Relaxed point defects in TiHfMg2O6 (Ibca)

Each is one defect in a periodic cell, named by the atoms that it adds and removes. Nearby atoms may have rearranged, and its site needn't be the most stable one. Unless it was free, the lattice is the bulk crystal's, which may come from another functional.

One O vacancy (Hf8Mg16O47Ti8, net moment 2 μB), relaxed in r2SCAN+U:
79
Lattice="-9.5772 0 0 -9.5772 0 9.5843 -19.1544 9.6041 0" pbc="T T T"
Mg -16.766 4.476 0.021
Mg -14.335 2.423 0.307
Mg -19.158 7.261 0.315
O -6.197 1.118 0.987
O -12.715 3.656 1.123
O -17.671 5.979 1.064
O -24.975 8.114 1.117
O -20.75 8.476 1.109
O -10.634 1.53 1.157
O -8.509 3.324 1.245
O -22.886 6.321 1.166
O -15.456 3.728 1.458
O -20.346 5.915 1.501
O -27.592 8.605 1.511
O -13.174 1.109 1.604
Ti -7.171 2.259 2.21
Hf -18.926 4.871 2.304
Ti -11.991 2.37 2.374
Hf -14.006 4.787 2.397
Ti -21.59 7.221 2.408
Ti -16.729 7.166 2.369
Hf -29.089 9.598 2.38
Hf -24.302 9.566 2.382
O -22.774 8.477 3.217
O -8.501 1.259 3.272
O -10.599 3.637 3.305
O -15.47 5.815 3.338
O -15.437 1.476 3.595
O -13.256 3.273 3.629
O -20.183 8.034 3.612
O -11.204 1.084 3.691
O -22.304 5.938 3.673
O -18.148 5.982 3.739
O -25.464 8.444 3.704
Mg -9.792 2.23 4.55
Mg -23.941 7.199 4.466
Mg -7.164 0.374 4.766
Mg -21.538 4.425 4.794
Mg -31.111 9.199 4.798
Mg -16.7 5.322 4.89
Mg -14.392 2.4 5.081
Mg -28.738 7.153 5.132
O -16.046 3.698 5.821
O -12.758 1.137 5.905
O -20.749 5.929 5.909
O -22.853 8.084 5.945
O -27.148 8.467 5.877
O -18.092 1.53 5.952
O -20.262 3.274 5.99
O -25.004 6.377 5.997
O -15.491 1.15 6.374
O -22.853 3.676 6.365
O -27.6 5.941 6.443
O -29.854 8.48 6.371
Hf -13.972 0.011 7.18
Hf -9.185 0 7.18
Ti -21.567 2.406 7.203
Ti -16.773 2.404 7.195
Hf -24.346 4.809 7.172
Hf -19.552 4.812 7.217
Ti -31.129 7.209 7.187
Ti -26.337 7.231 7.224
O -10.7 1.127 7.994
O -18.044 3.689 8.039
O -22.831 5.917 7.991
O -25.067 8.505 7.98
O -13.273 1.529 8.433
O -15.461 3.273 8.365
O -29.83 6.354 8.422
O -27.64 8.098 8.415
O -17.561 1.151 8.478
O -20.763 3.68 8.494
O -25.528 5.949 8.492
O -31.926 8.474 8.47
Mg -23.947 7.208 9.248
Mg -19.158 2.41 9.258
Mg -11.951 0.373 9.579
Mg -21.592 5.193 9.563
Mg -35.879 9.237 9.579
